Relaxed structures: I4/mmm Ba2ZrO4(110) on Pbca HfO2(010)

2 cells of Ba2ZrO4(110) on 3 of HfO2(010), with [1-1-1] along [10-1]; the film is strained by +3.0% and −3.7% in the plane and +0.5% along its normal. The learned potential PET-MAD placed the film on the substrate, for up to three pairs of terminations. DFT then relaxed up to 6 Å on each side of the interface, with the rest of the substrate held and the rest of the film rigid, and the same atoms of each slab alone.

The strained slab of I4/mmm Ba2ZrO4(110) alone (28 Ba, 56 O and 14 Zr atoms), relaxed in r2SCAN+rVV10:
98
Lattice="5.037 5.2138 0 -10.074 5.2138 0 0 0 33.6" pbc="T T F"
O -5.966 4.322 6.843
O 1.589 4.322 6.843
O 0.592 1.647 7.949
Zr -5.26 2.835 7.902
Zr 2.296 2.835 7.902
O -3.24 3.346 7.911
Ba -8.348 4.477 7.927
Ba -0.793 4.476 7.927
Ba -4.541 6.135 7.933
Ba 3.014 6.135 7.933
O -1.926 6.86 7.949
O -5.758 8.559 7.911
O -6.976 6.405 9.226
O 0.58 6.405 9.226
O -5.69 3.784 9.571
O 1.866 3.784 9.571
O -8.359 4.344 10.818
O -0.803 4.344 10.818
Zr -6.434 5.263 10.837
Zr 1.121 5.263 10.837
O -4.486 6.139 10.846
O 3.07 6.14 10.846
Ba 0.543 1.82 10.887
Ba -3.316 3.426 10.872
Ba -1.976 7.034 10.887
Ba -5.834 8.639 10.872
O -5.802 3.937 12.343
O 1.753 3.937 12.343
O -7.06 6.543 12.342
O 0.495 6.543 12.342
O 0.44 1.749 13.829
Zr 2.384 2.633 13.828
O -3.228 3.516 13.827
Ba -8.285 4.443 13.829
Ba -0.729 4.443 13.829
Ba -4.578 6.034 13.829
Ba 2.978 6.034 13.829
O -2.078 6.963 13.829
Zr -0.134 7.847 13.828
O -5.746 8.73 13.827
O -5.801 3.936 15.313
O 1.755 3.936 15.313
O -7.062 6.544 15.314
O 0.494 6.544 15.314
Ba 0.53 1.836 16.8
Ba -3.319 3.427 16.8
O -8.375 4.356 16.8
O -0.819 4.356 16.8
Zr -6.431 5.24 16.799
Zr 1.125 5.24 16.799
O -4.487 6.123 16.798
O 3.069 6.123 16.798
Ba -1.989 7.05 16.8
Ba -5.837 8.641 16.8
O -5.802 3.937 18.285
O 1.753 3.937 18.285
O -7.06 6.543 18.284
O 0.495 6.543 18.284
O 0.44 1.749 19.771
Zr 2.384 2.633 19.77
O -3.228 3.516 19.769
Ba -8.285 4.443 19.771
Ba -0.729 4.443 19.771
Ba -4.578 6.034 19.771
Ba 2.978 6.034 19.771
O -2.078 6.963 19.771
Zr -0.134 7.847 19.77
O -5.746 8.73 19.769
O -5.801 3.936 21.255
O 1.755 3.936 21.255
O -7.062 6.544 21.256
O 0.494 6.544 21.256
Ba 0.538 1.821 22.708
Ba -3.321 3.415 22.73
Ba -1.981 7.035 22.708
Ba -5.839 8.629 22.73
O -8.369 4.347 22.781
O -0.814 4.347 22.781
Zr -6.436 5.261 22.767
Zr 1.119 5.261 22.767
O -4.479 6.132 22.76
O 3.077 6.132 22.76
O -5.699 3.77 24.024
O 1.856 3.77 24.024
O -6.969 6.407 24.375
O 0.586 6.407 24.375
O 0.599 1.645 25.696
Zr -5.267 2.851 25.71
Zr 2.288 2.851 25.71
O -3.243 3.348 25.713
Ba -8.367 4.494 25.678
Ba -0.811 4.494 25.678
Ba -4.541 6.155 25.668
Ba 3.015 6.155 25.668
O -1.919 6.859 25.696
O -5.761 8.562 25.713
O -5.98 4.351 26.747
O 1.576 4.351 26.747
